Relaxed structures: Pmc21 ScAlN2(100) [wurtzite (11-20)] on Pnnm OsP2(010)

1 cell of ScAlN2(100) on 2 of OsP2(010), with [001] along [100]; the film is strained by +3.1% and −0.9% in the plane and −0.7% along its normal. The learned potential PET-MAD placed the film on the substrate, for up to three pairs of terminations. DFT then relaxed up to 6 Å on each side of the interface, with the rest of the substrate held and the rest of the film rigid, and the same atoms of each slab alone.

The interface (12 Al, 24 N, 16 Os, 32 P and 12 Sc atoms), relaxed in r2SCAN+rVV10:
96
Lattice="0 5.088 0 -5.8624 0 0 0 0 56" pbc="T T F"
P -2.932 4.272 7.12
P -0.001 4.272 7.12
Os -4.4 2.612 7.981
Os -1.469 2.612 7.981
P -2.931 0.875 8.608
P 0 0.875 8.608
P -4.395 3.369 10.071
P -1.464 3.369 10.071
Os -2.931 0.004 10.827
Os 0.001 0.004 10.827
P -4.394 1.694 11.563
P -1.463 1.694 11.563
P -2.931 4.26 13.014
P 0 4.26 13.014
Os -4.397 2.544 13.762
Os -1.466 2.544 13.762
P -2.931 0.828 14.51
P 0 0.828 14.51
P -4.397 3.372 15.961
P -1.466 3.372 15.961
Os -2.931 0 16.709
Os 0 0 16.709
P -4.397 1.716 17.457
P -1.466 1.716 17.457
P -2.931 4.26 18.908
P 0 4.26 18.908
Os -4.397 2.544 19.657
Os -1.466 2.544 19.657
P -2.931 0.828 20.405
P 0 0.828 20.405
P -4.397 3.372 21.856
P -1.466 3.372 21.856
Os -2.931 0 22.604
Os 0 0 22.604
P -4.397 1.716 23.352
P -1.466 1.716 23.352
P -5.86 4.258 24.808
P -2.928 4.258 24.794
Os -1.464 2.554 25.55
Os -4.387 2.545 25.556
P -5.862 0.82 26.326
P -2.916 0.823 26.295
P -4.38 3.432 27.716
P -1.448 3.409 27.742
Os -2.941 0.019 28.498
Os -5.861 0.052 28.501
P -4.311 1.732 29.098
P -1.514 1.75 29.167
N -4.385 2.289 30.674
Al -4.014 4.187 30.766
N -5.79 4.779 30.806
Al -0.193 1.488 31.075
Sc -3.124 1.557 32.325
Sc -1.07 4.111 32.372
N -3.159 4.501 32.467
N -1.077 1.965 32.604
N -4.173 2.101 34.014
Al -0.081 1.447 34.133
Al -4.08 4.007 34.072
N -5.846 4.65 34.066
Sc -3.117 1.532 35.719
N -1.015 1.901 35.719
Sc -1.055 4.072 35.721
N -3.158 4.465 35.719
Al -0.089 1.456 37.368
N -4.194 2.127 37.368
Al -4.075 4.008 37.368
N -5.839 4.652 37.368
Sc -3.117 1.532 39.017
N -1.015 1.901 39.017
Sc -1.055 4.072 39.018
N -3.158 4.465 39.017
Al -0.089 1.456 40.665
N -4.194 2.127 40.665
Al -4.075 4.008 40.665
N -5.839 4.652 40.666
Sc -3.117 1.532 42.314
N -1.015 1.901 42.315
Sc -1.055 4.072 42.316
N -3.158 4.465 42.314
Al -0.089 1.456 43.963
N -4.194 2.127 43.963
Al -4.075 4.008 43.963
N -5.839 4.652 43.963
Sc -3.114 1.544 45.612
N -1.01 1.923 45.584
Sc -1.05 4.085 45.618
N -3.153 4.472 45.582
Al -0.117 1.503 47.258
N -4.191 2.144 47.303
Al -4.045 4.048 47.255
N -5.833 4.688 47.307
N -1.12 2.025 48.776
N -3.039 4.568 48.77
Sc -3.081 1.555 48.92
Sc -1.077 4.099 48.926

The strained slab of Pmc21 ScAlN2(100) [wurtzite (11-20)] alone (12 Al, 24 N and 12 Sc atoms), relaxed in r2SCAN+rVV10:
48
Lattice="0 5.088 0 -5.8624 0 0 0 0 32" pbc="T T F"
N -4.108 2.232 6.934
N -5.814 4.776 6.934
Al -5.688 1.445 7.215
Al -4.234 3.989 7.215
Sc -3.017 1.611 8.515
Sc -1.042 4.155 8.515
N -0.939 2.009 8.606
N -3.12 4.554 8.606
Al -0.022 1.519 10.243
N -4.121 2.174 10.202
Al -4.036 4.066 10.244
N -5.801 4.715 10.203
Sc -3.059 1.6 11.861
N -0.958 1.968 11.861
Sc -0.998 4.139 11.862
N -3.101 4.532 11.861
Al -0.032 1.523 13.509
N -4.136 2.195 13.509
Al -4.018 4.075 13.509
N -5.781 4.72 13.51
Sc -3.059 1.6 15.158
N -0.958 1.968 15.159
Sc -0.998 4.139 15.16
N -3.101 4.532 15.158
Al -0.032 1.523 16.807
N -4.136 2.195 16.807
Al -4.018 4.075 16.807
N -5.781 4.72 16.807
Sc -3.059 1.6 18.456
N -0.958 1.968 18.456
Sc -0.998 4.139 18.457
N -3.101 4.532 18.456
Al -0.032 1.523 20.105
N -4.136 2.195 20.105
Al -4.018 4.075 20.104
N -5.781 4.72 20.105
N -0.953 1.99 21.726
N -3.095 4.54 21.724
Sc -3.057 1.612 21.754
Sc -0.993 4.153 21.76
Al -0.06 1.571 23.4
N -4.133 2.212 23.445
Al -3.988 4.115 23.397
N -5.776 4.756 23.448
N -1.063 2.093 24.918
N -2.981 4.636 24.912
Sc -3.024 1.623 25.061
Sc -1.02 4.167 25.068

The interface (12 Al, 24 N, 16 Os, 32 P and 12 Sc atoms), relaxed in r2SCAN+rVV10:
96
Lattice="0 5.088 0 -5.8624 0 0 0 0 56" pbc="T T F"
P -2.932 4.272 7.066
P -0.001 4.272 7.066
Os -4.4 2.612 7.927
Os -1.469 2.612 7.927
P -2.931 0.875 8.554
P 0 0.875 8.554
P -4.395 3.369 10.016
P -1.464 3.369 10.016
Os -2.931 0.004 10.773
Os 0.001 0.004 10.773
P -4.394 1.694 11.508
P -1.463 1.694 11.508
P -2.931 4.26 12.959
P 0 4.26 12.959
Os -4.397 2.544 13.707
Os -1.466 2.544 13.707
P -2.931 0.828 14.456
P 0 0.828 14.456
P -4.397 3.372 15.906
P -1.466 3.372 15.906
Os -2.931 0 16.655
Os 0 0 16.655
P -4.397 1.716 17.403
P -1.466 1.716 17.403
P -2.931 4.26 18.854
P 0 4.26 18.854
Os -4.397 2.544 19.602
Os -1.466 2.544 19.602
P -2.931 0.828 20.35
P 0 0.828 20.35
P -4.397 3.372 21.801
P -1.466 3.372 21.801
Os -2.931 0 22.549
Os 0 0 22.549
P -4.397 1.716 23.298
P -1.466 1.716 23.298
P -0.012 4.24 24.72
P -2.917 4.253 24.768
Os -1.467 2.514 25.527
Os -4.393 2.563 25.465
P 0.001 0.807 26.203
P -2.922 0.828 26.29
P -4.404 3.459 27.597
P -1.472 3.372 27.792
Os -0.038 0.021 28.348
Os -2.97 0.051 28.472
P -4.516 1.79 28.963
P -1.327 1.632 29.275
Sc -1.193 4.211 30.822
N -1.3 2.048 30.913
Sc -3.376 1.573 31.11
N -3.135 4.603 31.232
N -0.209 4.766 32.539
Al -0.37 1.535 32.603
N -4.523 2.234 32.647
Al -4.319 4.104 32.626
N -1.374 2.006 34.175
Sc -1.403 4.179 34.151
Sc -3.467 1.613 34.285
N -3.49 4.562 34.31
Al -0.498 1.537 35.871
N -4.602 2.208 35.871
Al -4.484 4.089 35.871
N -0.385 4.734 35.871
Sc -3.525 1.614 37.52
N -1.424 1.982 37.52
Sc -1.464 4.153 37.521
N -3.567 4.546 37.52
Al -0.498 1.537 39.169
N -4.602 2.208 39.169
Al -4.484 4.089 39.169
N -0.385 4.734 39.169
Sc -3.525 1.614 40.817
N -1.424 1.982 40.818
Sc -1.464 4.153 40.819
N -3.567 4.546 40.817
Al -0.498 1.537 42.466
N -4.602 2.208 42.466
Al -4.484 4.089 42.466
N -0.385 4.734 42.466
Sc -3.525 1.614 44.115
N -1.424 1.982 44.115
Sc -1.464 4.153 44.116
N -3.567 4.546 44.115
Al -0.49 1.54 45.726
Al -4.498 4.088 45.726
N -4.591 2.2 45.779
N -0.399 4.74 45.78
N -1.404 2.022 47.369
N -3.582 4.567 47.369
Sc -3.485 1.623 47.456
Sc -1.5 4.166 47.459
Al -0.28 1.461 48.739
Al -4.703 4.003 48.741
N -4.567 2.251 49.041
N -0.415 4.795 49.043

The strained slab of Pmc21 ScAlN2(100) [wurtzite (11-20)] alone (12 Al, 24 N and 12 Sc atoms), relaxed in r2SCAN+rVV10:
48
Lattice="0 5.088 0 -5.8624 0 0 0 0 32" pbc="T T F"
Sc -3.434 1.69 6.956
Sc -1.426 4.234 6.955
N -1.48 2.174 7.105
N -3.38 4.718 7.106
Al -0.462 1.633 8.611
N -4.542 2.28 8.559
Al -4.399 4.178 8.612
N -0.318 4.824 8.558
Sc -3.459 1.686 10.237
Sc -1.401 4.227 10.234
N -1.359 2.068 10.274
N -3.501 4.617 10.273
Al -0.436 1.591 11.894
N -4.54 2.262 11.894
Al -4.421 4.143 11.894
N -0.323 4.788 11.894
Sc -3.463 1.668 13.543
N -1.362 2.036 13.543
Sc -1.402 4.207 13.544
N -3.504 4.6 13.543
Al -0.436 1.591 15.192
N -4.54 2.262 15.192
Al -4.421 4.143 15.191
N -0.323 4.788 15.192
Sc -3.463 1.668 16.84
N -1.362 2.036 16.841
Sc -1.402 4.207 16.842
N -3.504 4.6 16.84
Al -0.436 1.591 18.489
N -4.54 2.262 18.489
Al -4.421 4.143 18.489
N -0.323 4.788 18.489
Sc -3.463 1.668 20.138
N -1.362 2.036 20.138
Sc -1.402 4.207 20.139
N -3.504 4.6 20.138
Al -0.428 1.594 21.749
Al -4.436 4.142 21.749
N -4.529 2.254 21.802
N -0.337 4.795 21.802
N -1.341 2.076 23.392
N -3.52 4.621 23.392
Sc -3.422 1.677 23.479
Sc -1.437 4.22 23.482
Al -0.218 1.515 24.762
Al -4.641 4.057 24.764
N -4.505 2.305 25.064
N -0.353 4.849 25.066
